Relaxed surfaces of La4NiSn8 (Pmm2)

Miller indices refer to the conventional cell with roughly a = 4.5 Å, b = 4.6 Å, c = 17.5 Å. A slab's termination, or an adsorbate's site, needn't be the most stable one. Unless it was free, the lattice is the bulk crystal's, which may come from another functional.

A (113) slab (12 La, 3 Ni and 24 Sn atoms), relaxed in RPBE with the first 25 atoms held:
39
Lattice="6.5114 0 0 3.053 20.2705 0 0 0 22.5748" pbc="T T F"
Sn 5.108 0.102 6.524
Sn 6.745 10.028 6.544
La 1.595 6.919 6.795
La 3.151 17.148 6.827
La 1.821 0.762 6.965
Sn 6.495 3.563 6.991
Sn 4.87 7.802 6.986
Sn 8.27 14.053 7
Sn 3.14 3.92 7.144
Sn 4.756 14.107 7.06
Sn 6.44 17.985 7.102
La 3.339 10.953 7.179
Ni 6.53 12.278 7.787
Sn 3.323 8.505 9.422
Sn 4.85 18.839 9.532
La 4.985 5.389 9.567
La 6.511 15.553 9.582
Sn 3.391 2.279 9.714
Sn 6.646 2.329 9.742
Sn 4.917 12.594 9.813
Sn 8.173 12.596 9.814
Sn 1.729 6.011 9.909
La 6.579 9.402 9.915
La 8.105 19.491 9.89
Sn 3.256 16.288 9.987
Ni 3.287 10.793 10.654
Sn 0.31 0.696 12.415
Sn 5.011 3.234 12.416
La 1.777 3.793 12.383
La 3.284 13.92 12.372
Sn 8.156 16.972 12.413
Sn 6.65 6.636 12.477
Sn 6.526 13.727 12.463
Sn 3.327 0.646 12.586
La 3.344 8.028 12.594
La 4.927 17.898 12.636
Ni 6.557 9.122 12.687
Sn 1.709 11.02 12.829
Sn 4.872 11.014 12.826

A (113) slab (12 La, 3 Ni and 24 Sn atoms), relaxed in RPBE with the first 14 atoms held:
39
Lattice="6.5114 0 0 3.053 20.2705 0 0 0 22.5748" pbc="T T F"
Sn 4.887 11.015 7.243
Sn 1.72 11.025 7.261
Ni 6.571 9.126 7.386
La 4.923 17.893 7.438
Sn 3.323 0.642 7.474
La 3.35 8.027 7.478
Sn 6.648 6.64 7.599
Sn 6.547 13.755 7.602
Sn 0.312 0.692 7.663
Sn 5.002 3.221 7.657
La 1.769 3.792 7.691
La 3.303 13.915 7.705
Sn 8.148 16.95 7.656
Ni 3.323 10.742 9.422
La 6.558 9.383 10.032
Sn 1.74 6.016 10.112
Sn 3.302 16.285 10.071
La 8.1 19.438 10.091
Sn 6.672 2.264 10.346
Sn 4.979 12.545 10.267
Sn 8.204 12.573 10.31
Sn 3.406 2.153 10.405
La 4.994 5.352 10.526
La 6.571 15.576 10.564
Sn 4.854 18.868 10.562
Sn 3.288 8.501 10.706
Ni 6.551 12.253 12.324
Sn 3.168 3.848 12.934
La 3.371 10.936 12.921
Sn 4.76 14.081 12.994
Sn 6.458 17.99 12.971
Sn 6.506 3.537 13.075
Sn 4.886 7.764 13.082
Sn 8.285 14.013 13.148
La 1.826 0.734 13.164
La 3.166 17.131 13.231
La 1.601 6.851 13.252
Sn 5.117 0.107 13.493
Sn 6.785 9.967 13.469

A (113) slab with H added as an adsorbate (1 H, 12 La, 3 Ni and 24 Sn atoms), relaxed in RPBE with the first 25 atoms held:
40
Lattice="6.5114 0 0 3.053 20.2705 0 0 0 22.5748" pbc="T T F"
Sn 5.108 0.102 6.524
Sn 6.745 10.028 6.544
La 1.595 6.919 6.795
La 3.151 17.148 6.827
La 1.821 0.762 6.965
Sn 6.495 3.563 6.991
Sn 4.87 7.802 6.986
Sn 8.27 14.053 7
Sn 3.14 3.92 7.144
Sn 4.756 14.107 7.06
Sn 6.44 17.985 7.102
La 3.339 10.953 7.179
Ni 6.53 12.278 7.787
Sn 3.323 8.505 9.422
Sn 4.85 18.839 9.532
La 4.985 5.389 9.567
La 6.511 15.553 9.582
Sn 3.391 2.279 9.714
Sn 6.646 2.329 9.742
Sn 4.917 12.594 9.813
Sn 8.173 12.596 9.814
Sn 1.729 6.011 9.909
La 6.579 9.402 9.915
La 8.105 19.491 9.89
Sn 3.256 16.288 9.987
Ni 3.285 10.799 10.615
Sn 6.483 6.624 12.337
Sn 5.152 3.239 12.397
La 3.274 13.902 12.373
Sn 8.178 16.98 12.412
Sn 0.314 0.655 12.481
Sn 3.323 0.684 12.524
La 1.916 3.897 12.484
Sn 6.51 13.644 12.463
La 4.95 17.899 12.634
La 3.241 7.763 12.677
Ni 6.603 9.092 12.701
Sn 4.854 10.919 12.805
Sn 1.748 10.973 12.824
H 2.998 5.644 13.52

A (113) slab with H added as an adsorbate (1 H, 12 La, 3 Ni and 24 Sn atoms), relaxed in RPBE with the first 14 atoms held:
40
Lattice="6.5114 0 0 3.053 20.2705 0 0 0 22.5748" pbc="T T F"
Sn 4.887 11.015 7.243
Sn 1.72 11.025 7.261
Ni 6.571 9.126 7.386
La 4.923 17.893 7.438
Sn 3.323 0.642 7.474
La 3.35 8.027 7.478
Sn 6.648 6.64 7.599
Sn 6.547 13.755 7.602
Sn 0.312 0.692 7.663
Sn 5.002 3.221 7.657
La 1.769 3.792 7.691
La 3.303 13.915 7.705
Sn 8.148 16.95 7.656
Ni 3.323 10.742 9.422
La 6.563 9.375 10.031
La 8.073 19.405 10.039
Sn 1.714 6.046 10.1
Sn 3.279 16.188 10.087
Sn 3.283 2.195 10.329
Sn 5.001 12.528 10.257
Sn 8.217 12.583 10.311
Sn 6.659 2.293 10.35
La 4.968 5.316 10.604
La 6.562 15.586 10.592
Sn 4.81 18.761 10.583
Sn 3.294 8.507 10.698
Ni 6.574 12.267 12.331
Sn 4.754 1.022 12.895
La 3.369 10.952 12.9
Sn 6.557 18.162 12.928
Sn 4.753 14.071 12.966
La 1.487 0.598 13.13
Sn 3.189 3.724 13.124
Sn 6.666 3.732 13.118
Sn 4.915 7.793 13.073
Sn 8.275 14.034 13.176
La 1.642 6.889 13.253
La 3.251 17.149 13.27
Sn 6.797 9.985 13.475
H 3.441 19.213 14.269

A (001) slab (4 La, 1 Ni and 8 Sn atoms), relaxed in RPBE with the first 9 atoms held:
13
Lattice="4.5562 0 0 0 4.6518 0 0 0 31.3876" pbc="T T F"
Sn 0 2.326 7.196
La 2.278 0 7.352
Sn 2.278 2.326 9.91
Sn 0 0 9.967
La 0 2.326 12.564
Sn 2.278 0 13.274
Sn 0 0 15.225
La 2.278 2.326 16.248
Ni 0 0 17.778
Sn 2.278 0 18.974
Sn 0 2.326 18.96
La 0 0 21.394
Sn 2.278 2.326 21.726

A (001) slab with H added as an adsorbate (1 H, 8 La, 2 Ni and 16 Sn atoms), relaxed in RPBE with the first 18 atoms held:
27
Lattice="4.5562 4.6518 0 -4.5562 4.6518 0 0 0 31.3876" pbc="T T F"
Sn -2.278 2.326 7.126
Sn 2.278 2.326 7.126
La 0 0 7.466
La 0 4.652 7.466
Sn 0 2.326 9.889
Sn -2.278 4.652 9.891
Sn 2.278 4.652 9.891
Sn 0 6.978 9.889
Ni 0 0 11.109
Ni 0 4.652 11.109
La -2.278 2.326 12.639
La 2.278 2.326 12.639
Sn 0 0 13.662
Sn 0 4.652 13.662
Sn -2.278 4.652 15.614
Sn 2.278 4.652 15.614
La 0 2.326 16.323
La 0 6.978 16.323
Sn 0 0 18.933
Sn 0 4.652 18.933
Sn -2.278 2.326 19.04
Sn 2.278 2.326 18.996
Sn -0.124 2.326 21.638
La 2.278 4.529 21.602
La -2.278 4.775 21.602
Sn 0.124 6.978 21.638
H 2.278 2.326 22.505

A (001) slab with H added as an adsorbate (1 H, 8 La, 2 Ni and 16 Sn atoms), relaxed in RPBE with the first 18 atoms held:
27
Lattice="4.5562 4.6518 0 -4.5562 4.6518 0 0 0 31.3876" pbc="T T F"
Sn -2.278 2.326 7.126
Sn 2.278 2.326 7.126
La 0 0 7.466
La 0 4.652 7.466
Sn 0 2.326 9.889
Sn -2.278 4.652 9.891
Sn 2.278 4.652 9.891
Sn 0 6.978 9.889
Ni 0 0 11.109
Ni 0 4.652 11.109
La -2.278 2.326 12.639
La 2.278 2.326 12.639
Sn 0 0 13.662
Sn 0 4.652 13.662
Sn -2.278 4.652 15.614
Sn 2.278 4.652 15.614
La 0 2.326 16.323
La 0 6.978 16.323
Sn 0 4.614 18.938
Sn 0 0.027 18.987
Sn -2.197 7.002 18.997
Sn 2.197 7.002 18.997
Sn 0 7.125 21.48
La -2.176 4.688 21.581
La 2.176 4.688 21.581
Sn 0 2.229 21.948
H 0 4.137 22.554

A (001) slab with H added as an adsorbate (1 H, 8 La, 2 Ni and 16 Sn atoms), relaxed in RPBE with the first 18 atoms held:
27
Lattice="4.5562 4.6518 0 -4.5562 4.6518 0 0 0 31.3876" pbc="T T F"
Sn 0 2.326 7.196
Sn 0 6.978 7.196
La -2.278 4.652 7.352
La 2.278 4.652 7.352
Sn -2.278 2.326 9.91
Sn 2.278 2.326 9.91
Sn 0 0 9.967
Sn 0 4.652 9.967
La 0 2.326 12.564
La 0 6.978 12.564
Sn -2.278 4.652 13.274
Sn 2.278 4.652 13.274
Sn 0 0 15.225
Sn 0 4.652 15.225
La -2.278 2.326 16.248
La 2.278 2.326 16.248
Ni 0 0 17.778
Ni 0 4.652 17.778
Sn -0.102 2.326 18.933
Sn 2.279 4.558 18.951
Sn -2.278 4.746 18.951
Sn 0.076 6.978 18.96
La 0.005 0.111 21.402
La 0.005 4.541 21.402
Sn -2.16 6.978 21.496
Sn 2.152 6.978 21.837
H -0.477 2.326 22.428

A (001) slab (8 La, 2 Ni and 16 Sn atoms), relaxed in RPBE with the first 18 atoms held:
26
Lattice="4.5562 4.6518 0 -4.5562 4.6518 0 0 0 31.3876" pbc="T T F"
Sn -2.278 2.326 7.126
Sn 2.278 2.326 7.126
La 0 0 7.466
La 0 4.652 7.466
Sn 0 2.326 9.889
Sn -2.278 4.652 9.891
Sn 2.278 4.652 9.891
Sn 0 6.978 9.889
Ni 0 0 11.109
Ni 0 4.652 11.109
La -2.278 2.326 12.639
La 2.278 2.326 12.639
Sn 0 0 13.662
Sn 0 4.652 13.662
Sn -2.278 4.652 15.614
Sn 2.278 4.652 15.614
La 0 2.326 16.323
La 0 6.978 16.323
Sn -2.281 2.329 19.018
Sn 2.281 2.329 19.018
Sn 0 4.668 18.964
Sn 0 9.298 18.968
La -2.278 4.655 21.576
La 2.278 4.655 21.576
Sn 0 2.329 21.67
Sn 0 6.978 21.669

A (113) slab (32 La, 8 Ni and 64 Sn atoms), relaxed in r2SCAN+rVV10 with the first 28 atoms held:
104
Lattice="12.7457 0 0 3.0036 20.1306 0 0 0 26.8556" pbc="T T F"
Ni 3.247 10.802 11.814
Ni 9.62 10.802 11.814
Sn 6.495 7.083 13.428
Sn 12.868 7.083 13.428
La 3.247 14.017 13.548
La 9.62 14.017 13.548
Sn 7.997 17.263 13.49
Sn 14.369 17.263 13.49
La 1.746 3.959 13.552
La 8.118 3.959 13.552
Sn 0.183 0.892 13.708
Sn 3.369 0.947 13.738
Sn 6.556 0.892 13.708
Sn 9.742 0.947 13.738
Sn 1.685 11.101 13.785
Sn 4.871 11.108 13.789
Sn 8.058 11.101 13.785
Sn 11.244 11.108 13.789
Sn 4.932 4.686 13.945
Sn 11.305 4.686 13.945
La 3.308 7.985 13.914
La 9.681 7.985 13.914
La 4.81 18.011 13.893
La 11.183 18.011 13.893
Sn 6.434 14.83 13.987
Sn 12.807 14.83 13.987
Ni 6.495 9.29 14.618
Ni 12.868 9.29 14.618
Sn 13.022 10.063 7.787
La 1.711 7.04 7.997
La 9.435 16.949 8.045
La 3.096 16.976 8.045
La 7.972 6.898 8.071
Sn 8.028 13.925 8.091
Sn 4.943 1.379 8.199
Sn 11.317 1.481 8.244
Sn 11.187 7.918 8.225
Sn 4.699 14.059 8.169
La 8.119 0.85 8.345
Sn 3.25 3.91 8.274
Sn 6.608 3.89 8.303
Sn 9.577 3.92 8.291
Sn 13.021 3.951 8.285
Sn 11.012 14.043 8.313
Sn 14.478 13.992 8.285
Sn 6.298 18.035 8.314
Sn 12.652 17.972 8.294
La 1.733 0.876 8.385
Sn 4.964 8.076 8.367
La 3.329 10.986 8.401
La 9.661 10.999 8.441
Ni 12.732 12.265 8.955
Ni 6.341 12.335 9.082
Sn 3.265 8.591 10.623
Sn 9.592 8.595 10.596
Sn 4.694 18.681 10.628
Sn 11.069 18.658 10.609
La 4.901 5.504 10.693
La 11.274 5.501 10.688
La 6.363 15.589 10.701
La 12.735 15.566 10.702
Sn 3.364 2.42 10.894
Sn 6.474 2.413 10.918
Sn 9.721 2.407 10.909
Sn 12.841 2.463 10.911
Sn 8.039 12.671 10.929
Sn 11.214 12.62 10.997
Sn 14.36 12.614 10.977
Sn 4.783 12.676 10.986
La 7.914 19.52 11.025
La 14.26 19.524 11.02
Sn 1.697 6.205 11.133
La 6.438 9.537 11.083
La 12.803 9.499 11.106
Sn 8.083 6.18 11.174
Sn 3.161 16.241 11.162
Sn 9.533 16.237 11.176
La 11.172 2.413 16.315
La 5.05 2.452 16.318
Sn 3.36 5.282 16.313
La 6.524 12.518 16.307
La 12.819 12.467 16.259
Sn 4.847 15.506 16.29
Sn 3.036 19.487 16.293
Sn 6.528 19.522 16.308
Sn 12.819 19.52 16.315
Sn 1.699 1.841 16.397
Sn 3.293 12.112 16.411
Sn 11.231 15.512 16.355
Sn 9.545 19.564 16.357
Sn 9.957 5.459 16.535
La 6.546 6.564 16.632
La 13.018 6.626 16.588
Ni 9.634 7.866 16.584
La 8.052 16.448 16.598
La 14.463 16.505 16.577
Ni 3.327 7.708 16.658
Sn 1.672 9.559 16.682
Sn 4.964 9.551 16.67
Sn 8.053 9.736 16.682
Sn 11.296 9.68 16.667
Sn 9.647 13.092 16.787
Sn 7.957 3.536 16.872
Sn 8.244 1.021 18.238

A (107) slab (20 La, 5 Ni and 40 Sn atoms), relaxed in r2SCAN+rVV10 with the first 26 atoms held:
65
Lattice="4.5492 0 0 0 35.9151 0 0 0 26.1811" pbc="T T F"
Sn 2.275 14.983 11.199
La 0 20.224 11.394
Sn 2.275 25.371 11.422
La 0 12.587 11.497
Sn 2.275 7.498 11.571
Sn 2.275 17.864 11.756
Sn 0 30.956 12.223
La 2.275 0.348 12.534
Sn 0 23.461 12.578
La 2.275 28.607 12.605
Ni 0 3.02 12.723
Sn 0 5.553 12.665
Sn 0 33.817 12.744
Sn 2.275 11.101 13.401
La 0 16.342 13.596
Sn 2.275 21.489 13.623
La 0 8.704 13.699
Sn 2.275 3.616 13.773
Sn 2.275 13.982 13.958
Sn 0 27.074 14.425
La 2.275 32.381 14.736
Sn 0 19.579 14.779
La 2.275 24.725 14.806
Sn 0 1.671 14.867
Sn 0 29.934 14.945
Ni 0 35.053 14.925
Sn 0 3.093 7.885
Sn 0 13.412 7.957
Sn 0 5.971 8.204
La 2.275 0.787 8.341
La 2.275 8.421 8.28
Ni 0 10.91 8.636
Sn 2.275 28.529 8.704
Sn 2.275 11.825 9.042
Sn 2.275 18.996 9.065
La 0 24.132 9.285
Sn 0 30.311 9.329
La 0 16.574 9.367
Sn 2.275 21.914 9.809
Sn 0 34.918 9.956
La 2.275 4.366 10.238
La 2.275 32.517 10.395
Sn 0 1.877 10.542
Ni 0 6.902 10.542
Sn 0 27.24 10.505
Sn 0 9.437 10.573
Sn 2.275 7.222 15.56
Sn 2.275 17.707 15.66
La 0 12.472 15.793
La 0 4.808 15.869
Sn 2.275 35.538 16.006
Sn 2.275 10.086 16.233
Sn 0 23.022 16.384
Sn 2.275 14.74 16.802
La 2.275 28.312 16.805
La 2.275 20.812 16.903
Ni 0 31.234 17.034
Sn 0 25.903 17.131
Sn 0 33.705 17.305
Sn 2.275 3.135 17.486
Sn 0 16.528 17.502
La 0 8.304 17.828
La 0 0.906 17.974
Sn 2.275 31.38 17.968
Sn 2.275 6.007 18.223

A (114) slab (16 La, 4 Ni and 32 Sn atoms), relaxed in r2SCAN+rVV10 with the first 19 atoms held:
52
Lattice="6.3729 0 0 -0.2438 21.824 0 0 0 25.7822" pbc="T T F"
Sn 3.247 7.464 10.924
Sn 1.685 5.02 11.129
La 0.061 8.295 11.522
Sn 1.624 11.409 11.8
Sn 4.81 11.403 11.795
La 0 14.325 11.935
Sn 4.749 17.551 12.294
Ni 3.247 9.499 12.388
Sn 3.186 15.074 12.474
La 1.563 18.241 12.79
Sn -0.061 21.251 12.993
Sn 3.125 21.303 13.03
La 1.746 2.489 13.233
Sn 0.122 5.603 13.511
Sn 4.932 3.16 13.715
La 3.308 6.435 14.109
Sn 1.685 9.542 14.382
Sn 4.871 9.549 14.386
La 3.247 12.464 14.521
Sn 5.965 2.331 7.897
La 1.554 6.286 8.13
Sn 0.222 9.271 8.305
Sn 4.762 7.054 8.476
Sn 2.277 3.085 8.753
La 3.253 10.125 9.004
Sn 1.721 13.138 9.257
Sn 4.673 13.172 9.281
La 3.131 16.181 9.414
Sn 1.767 19.253 9.551
Ni 0.015 11.31 9.762
Sn -0.058 17.024 9.853
Sn 2.661 0.482 10.123
La 4.913 20.127 10.087
Sn 6.347 1.432 10.642
La 4.903 4.363 10.566
Ni 0.053 7.692 14.956
Sn 0.06 13.184 14.996
Sn 1.671 15.644 14.965
La 4.865 16.341 15.392
Sn 3.224 19.438 15.415
Sn -0.147 19.393 15.489
La 4.961 0.654 15.736
Sn 1.744 0.026 15.829
Sn 3.423 3.466 16.245
La 0.173 4.742 16.559
Ni 3.271 5.853 16.758
Sn 1.63 7.684 17.039
La -0.043 10.598 17.011
Sn 4.891 7.669 17.083
Sn 3.107 10.343 17.195
Sn 5.075 13.745 17.5
La 1.928 13.832 17.718

A (115) slab (20 La, 5 Ni and 40 Sn atoms), relaxed in r2SCAN+rVV10 with the first 24 atoms held:
65
Lattice="6.3729 0 0 2.8817 23.8251 0 0 0 27.4264" pbc="T T F"
Sn 4.688 14.492 11.485
Sn 7.875 14.498 11.49
La 1.624 5.475 11.946
Ni 3.125 12.535 11.868
La 6.251 17.382 11.941
Sn 4.81 6.09 12.499
Sn 6.373 8.541 12.561
Sn 3.065 18.068 12.558
Sn 4.627 20.55 12.648
La 3.186 9.303 13.246
La 7.814 21.182 13.216
Sn 3.308 0.327 13.744
Sn 0.122 0.374 13.787
Sn 1.563 12.362 13.854
Sn 4.749 12.368 13.859
Ni 6.373 10.405 14.237
La 4.871 3.345 14.315
La 3.125 15.252 14.31
Sn 1.685 3.96 14.868
Sn 3.247 6.411 14.93
Sn 6.312 15.938 14.927
Sn 7.875 18.42 15.017
La 6.434 7.173 15.615
La 4.688 19.052 15.585
Sn 6.374 12.863 7.825
Sn 2.931 22.462 7.962
La 4.853 1.508 8.521
La 3.167 13.443 8.565
Sn 1.663 2.153 8.676
Sn 7.93 16.472 9.07
Sn 3.374 4.544 9.196
Sn 6.327 4.565 9.155
Sn 4.518 16.475 9.193
Ni 6.274 14.636 9.506
La 4.713 7.6 9.627
La 2.983 19.52 9.555
Sn 1.531 8.369 10.127
Sn 3.269 10.636 10.167
Sn 6.134 20.238 10.156
Sn 7.747 22.621 10.317
La 4.605 23.324 10.846
La 6.376 11.427 10.876
Sn 6.433 2.442 11.4
Sn 3.248 2.498 11.471
Sn 3.105 22.033 16.079
Sn 6.201 22.097 16.1
Sn 4.8 10.234 16.216
Sn 1.573 10.254 16.253
Ni 3.196 8.327 16.514
La 6.341 13.131 16.62
La 1.692 1.22 16.687
Sn 4.789 2.022 17.371
Sn 3.122 13.873 17.424
Sn 4.802 16.172 17.436
Sn 6.668 4.117 17.463
La 3.441 5.23 17.925
La 7.994 16.947 17.88
Ni 6.379 6.431 18.15
Sn 6.422 20.002 18.307
Sn 2.996 19.994 18.375
Sn 1.699 8.173 18.661
Sn 4.852 8.313 18.658
La 7.876 23.03 18.842
La 3.2 10.964 18.876
Sn 4.69 22.343 18.908

A (112) slab (16 La, 4 Ni and 32 Sn atoms), relaxed in r2SCAN+rVV10 with the first 20 atoms held:
52
Lattice="6.3729 0 0 -0.1219 18.8279 0 0 0 27.3895" pbc="T T F"
Sn 1.685 7.437 11.686
Ni 3.247 12.089 11.666
Sn 3.308 3.649 12.017
Sn 0.122 3.708 12.038
Sn 1.624 18.727 12.361
La 4.932 0.699 12.648
La 3.247 15.526 12.902
Sn 0.061 16.395 13.215
Sn 1.685 12.678 13.571
Sn 4.871 12.685 13.574
Sn 0.122 8.651 13.816
La 3.308 9.615 14.162
La 1.746 5.58 14.404
Sn 4.932 6.358 14.684
Ni 0.122 11.011 14.664
Sn 0.183 2.571 15.014
Sn 3.369 2.63 15.036
Sn 4.871 17.649 15.359
La 1.685 18.448 15.646
La 0.122 14.448 15.9
Sn 0.295 10.664 7.698
La 3.319 11.743 8.343
La 1.622 7.724 8.455
Sn 4.81 8.678 8.598
Ni 0.037 12.715 9.04
Sn 0.237 4.735 9.206
Sn 3.224 4.722 9.198
Sn 4.926 2.231 9.575
La 1.721 1.736 9.726
La -0.024 16.557 10.027
Sn 3.191 17.632 10.171
Sn 1.732 13.832 10.476
Sn 4.784 13.799 10.548
Sn 3.286 9.71 10.865
La 0.081 10.745 11.129
La 4.889 6.657 11.346
Sn 3.316 15.318 16.237
Sn 1.706 11.596 16.546
Sn 4.919 11.545 16.574
Sn 3.325 7.455 16.899
La 0.165 8.531 17.08
La 4.889 4.533 17.316
Sn 1.681 3.922 17.539
Ni 3.268 9.906 17.497
Sn 3.467 1.493 17.829
Sn 0.065 1.465 17.856
Sn 1.743 16.344 18.414
La 4.936 17.349 18.529
La 3.245 13.276 18.814
Sn 0.043 12.789 19.042
Sn 4.88 10.241 19.518
Sn 1.674 10.305 19.524

A (016) slab (20 La, 5 Ni and 40 Sn atoms), relaxed in r2SCAN+rVV10 with the first 23 atoms held:
65
Lattice="4.463 0 0 0 32.541 0 0 0 27.834" pbc="T T F"
Sn 2.232 16.708 11.701
Sn 0 30.104 11.952
La 0 19.118 12.165
Sn 0 8.054 12.499
Sn 2.232 24.27 12.584
La 2.232 13.3 12.774
Sn 2.232 2.393 12.865
Sn 0 15.67 13.299
La 0 4.751 13.41
Sn 2.232 9.997 13.685
Sn 0 26.174 13.829
La 2.232 31.454 14.049
Ni 0 28.739 14.055
Sn 2.232 20.524 14.178
Sn 0 1.378 14.429
La 0 22.934 14.642
Sn 0 11.87 14.976
Sn 2.232 28.086 15.06
Sn 2.232 6.209 15.342
La 2.232 17.115 15.25
Sn 0 19.486 15.776
La 0 8.567 15.887
Sn 2.232 13.812 16.161
Sn 2.232 26.982 7.858
La 2.232 5.663 8.136
Sn 0 18.741 8.612
La 0 29.355 8.606
Sn 2.232 2.498 8.853
Sn 2.232 13.151 9.044
La 2.232 23.583 9.187
Sn 0 7.701 9.287
Ni 0 21.271 9.321
Sn 0 26.19 9.476
La 0 15.519 9.645
Sn 2.232 20.257 9.815
Sn 0 4.081 9.954
Sn 2.232 31.014 10.299
La 2.232 9.762 10.354
Sn 0 12.188 10.552
La 0 0.884 10.923
Sn 2.232 6.337 11.315
Sn 0 22.367 11.482
Ni 0 24.941 11.597
La 2.232 27.602 11.568
Sn 0 30.021 16.255
La 2.232 2.716 16.528
Ni 0 32.536 16.558
Sn 2.232 24.224 16.824
Sn 0 5.248 16.904
La 0 26.672 17.059
Sn 0 15.579 17.288
Sn 2.232 32.059 17.594
La 2.232 20.876 17.781
Sn 2.232 10.025 17.897
La 0 12.373 18.254
Sn 0 23.242 18.328
Sn 2.232 28.648 18.358
Sn 0 18.391 18.51
Ni 0 3.734 18.823
La 2.232 6.679 18.906
Sn 0 1.272 19.07
Sn 2.232 16.491 19.229
La 0 30.657 19.444
Sn 0 9.071 19.484
Sn 2.232 3.526 19.811
